Relaxed structures: Fm-3m NaI(110) on Fddd Sc2S3(001)

4 cells of NaI(110) on 3 of Sc2S3(001), with [001] along [110]; the film is strained by +0.2% and −0.4% in the plane and +0.1% along its normal. The learned potential PET-MAD placed the film on the substrate, for up to three pairs of terminations. DFT then relaxed up to 6 Å on each side of the interface, with the rest of the substrate held and the rest of the film rigid, and the same atoms of each slab alone.

The interface (32 I, 32 Na, 72 S and 48 Sc atoms), relaxed in r2SCAN+rVV10:
184
Lattice="6.3706 0 0 -0.1016 18.0543 0 0 0 51.84" pbc="T T F"
S 2.259 1.589 6.729
S 6.2 4.431 6.725
S 4.348 7.607 6.729
S 1.919 10.449 6.725
S 0.067 13.625 6.729
S 4.008 16.467 6.725
Sc 4.229 3.014 6.989
Sc 6.319 9.032 6.989
Sc 2.038 15.05 6.989
Sc 3.185 0.003 8.501
Sc 1.042 3.011 8.465
Sc 5.274 6.021 8.501
Sc 3.132 9.029 8.465
Sc 0.994 12.039 8.501
Sc 5.221 15.047 8.465
S 5.282 1.504 8.594
S 3.172 4.516 8.595
S 1.001 7.522 8.594
S 5.262 10.534 8.595
S 3.091 13.54 8.594
S 0.981 16.552 8.595
S 2.132 1.573 10.329
S 6.33 4.447 10.33
S 4.221 7.591 10.329
S 2.049 10.466 10.33
S -0.06 13.609 10.329
S 4.138 16.484 10.33
Sc 4.229 3.01 10.445
Sc 6.319 9.028 10.445
Sc 2.038 15.046 10.445
Sc 1.045 3.009 12.207
Sc 3.135 9.027 12.207
Sc 5.224 15.045 12.207
S 5.3 1.571 12.265
S 3.16 4.447 12.265
S 1.019 7.589 12.265
S 5.25 10.465 12.265
S 3.109 13.607 12.265
S 0.969 16.483 12.265
Sc 0 0 13.999
Sc 2.09 6.018 13.999
Sc 4.179 12.036 13.999
S 2.082 1.552 14.052
Sc 4.23 3.009 14.105
S 0.008 4.466 14.052
S 4.171 7.57 14.052
Sc -0.051 9.027 14.105
S 2.098 10.485 14.052
S 6.261 13.588 14.052
Sc 2.039 15.045 14.105
S 4.187 16.503 14.052
S 5.363 1.483 15.839
S 3.097 4.535 15.839
S 1.082 7.501 15.839
S 5.187 10.554 15.839
S 3.172 13.519 15.839
S 0.906 16.572 15.839
Sc 1.045 3.009 15.897
Sc 3.135 9.027 15.897
Sc 5.224 15.045 15.897
Sc 0 0 17.72
Sc 2.09 6.018 17.72
Sc 4.179 12.036 17.72
S 2.052 1.526 17.779
S 0.037 4.492 17.779
S 4.142 7.545 17.779
S 2.127 10.51 17.779
S 6.232 13.563 17.779
S 4.217 16.528 17.779
Sc 3.185 0 19.512
Sc 5.275 6.018 19.512
Sc 0.994 12.036 19.512
S 5.334 1.457 19.565
Sc 1.045 3.009 19.618
S 3.126 4.561 19.565
S 1.053 7.476 19.565
Sc 3.135 9.027 19.618
S 5.216 10.579 19.565
S 3.143 13.494 19.565
Sc 5.224 15.045 19.618
S 0.935 16.597 19.565
Sc 0 0 21.41
S 2.115 1.438 21.352
S -0.025 4.58 21.352
Sc 2.09 6.018 21.41
S 4.205 7.456 21.352
S 2.064 10.598 21.352
Sc 4.179 12.036 21.41
S -0.076 13.474 21.352
S 4.154 16.616 21.352
Sc 3.22 0.011 23.171
Sc 5.277 6.017 23.214
Sc 0.962 12.025 23.17
S 5.324 1.446 23.262
S 3.186 4.572 23.261
S 0.999 7.463 23.262
S 5.23 10.59 23.259
S 3.064 13.476 23.285
S 1.017 16.613 23.284
S 6.252 13.566 24.998
S 4.202 16.521 24.995
Sc 0.087 0.042 25.113
S 2.224 1.46 25.084
Sc 4.265 3.017 25.066
S 6.308 4.567 25.113
Sc 2.094 6.017 25.095
S 4.252 7.466 25.116
Sc 6.291 9.018 25.063
S 1.961 10.574 25.08
Sc 4.097 11.992 25.113
Sc 2.042 15.044 25.074
Sc 0.803 12.105 26.687
Sc 3.281 17.979 26.688
S 5.277 1.484 26.786
S 3.216 4.566 26.818
S 0.976 7.471 26.815
S 5.276 10.546 26.785
Sc 5.283 6.016 26.887
S 2.906 13.442 26.881
S 1.177 16.644 26.879
Na 2.518 3.887 29.344
Na 1.699 8.1 29.346
I 5.782 4.045 29.352
I 4.806 7.967 29.363
I 6.022 12.994 29.386
I 4.46 17.048 29.369
Na 2.887 13.068 29.565
Na 1.232 16.941 29.567
Na 5.196 1.544 31.346
Na 5.395 10.44 31.376
I 2.006 1.475 31.45
I 2.212 10.506 31.465
I 2.116 5.991 31.73
Na 5.302 5.994 31.692
Na 5.244 15.019 31.751
I 2.065 15.013 31.881
Na 2.052 3.692 33.83
Na 2.18 8.281 33.836
I 5.243 12.692 33.833
I 5.257 17.343 33.827
I 5.246 3.675 33.851
I 5.355 8.3 33.858
Na 2.048 12.66 33.883
Na 2.082 17.371 33.878
I 2.14 1.474 36.128
Na 5.325 1.474 36.128
I 2.115 5.987 36.128
Na 5.3 5.987 36.128
I 2.089 10.501 36.128
Na 5.274 10.501 36.128
I 2.064 15.014 36.128
Na 5.249 15.014 36.128
Na 2.127 3.73 38.387
I 5.313 3.73 38.387
Na 2.102 8.244 38.387
I 5.287 8.244 38.387
Na 2.076 12.757 38.387
I 5.262 12.757 38.387
Na 2.051 17.271 38.387
I 5.236 17.271 38.387
I 2.14 1.474 40.646
Na 5.325 1.474 40.646
I 2.115 5.987 40.646
Na 5.3 5.987 40.646
I 2.089 10.501 40.646
Na 5.274 10.501 40.646
I 2.064 15.014 40.646
Na 5.249 15.014 40.646
I 5.312 3.732 42.864
I 5.287 8.246 42.864
I 5.261 12.759 42.864
I 5.236 17.273 42.864
Na 2.13 3.731 42.998
Na 2.105 8.244 42.998
Na 2.08 12.758 42.998
Na 2.054 17.272 42.998
Na 5.324 1.477 44.925
Na 5.299 5.99 44.925
Na 5.273 10.504 44.925
Na 5.248 15.018 44.925
I 2.14 1.471 45.19
I 2.115 5.985 45.19
I 2.089 10.498 45.19
I 2.064 15.012 45.19

The strained slab of Fm-3m NaI(110) alone (32 I and 32 Na atoms), relaxed in r2SCAN+rVV10:
64
Lattice="6.3706 0 0 -0.1016 18.0543 0 0 0 30.24" pbc="T T F"
I 5.316 3.721 7.194
I 5.291 8.235 7.194
I 5.265 12.748 7.194
I 5.24 17.262 7.194
Na 2.128 3.728 7.48
Na 2.103 8.242 7.48
Na 2.077 12.755 7.48
Na 2.052 17.269 7.48
Na 5.329 1.465 9.379
Na 5.303 5.979 9.379
Na 5.278 10.492 9.379
Na 5.253 15.006 9.379
I 2.143 1.47 9.543
I 2.117 5.984 9.543
I 2.092 10.497 9.543
I 2.066 15.011 9.543
I 5.316 3.724 11.727
I 5.291 8.237 11.727
I 5.266 12.751 11.727
I 5.24 17.265 11.727
Na 2.131 3.725 11.78
Na 2.106 8.239 11.78
Na 2.08 12.752 11.78
Na 2.055 17.266 11.78
I 2.146 1.467 13.985
Na 5.331 1.467 13.985
I 2.12 5.98 13.985
Na 5.306 5.98 13.985
I 2.095 10.494 13.985
Na 5.28 10.494 13.985
I 2.069 15.007 13.985
Na 5.255 15.007 13.985
Na 2.133 3.724 16.243
I 5.318 3.724 16.243
Na 2.107 8.237 16.243
I 5.293 8.237 16.243
Na 2.082 12.751 16.243
I 5.267 12.751 16.243
Na 2.057 17.264 16.243
I 5.242 17.264 16.243
I 2.146 1.467 18.502
Na 5.331 1.467 18.502
I 2.12 5.98 18.502
Na 5.306 5.98 18.502
I 2.095 10.494 18.502
Na 5.28 10.494 18.502
I 2.069 15.007 18.502
Na 5.255 15.007 18.502
I 5.318 3.725 20.72
I 5.293 8.239 20.72
I 5.267 12.752 20.72
I 5.242 17.266 20.72
Na 2.136 3.724 20.854
Na 2.111 8.238 20.854
Na 2.085 12.751 20.854
Na 2.06 17.265 20.854
Na 5.33 1.47 22.782
Na 5.304 5.984 22.782
Na 5.279 10.497 22.782
Na 5.253 15.011 22.782
I 2.146 1.464 23.046
I 2.12 5.978 23.046
I 2.095 10.492 23.046
I 2.069 15.005 23.046
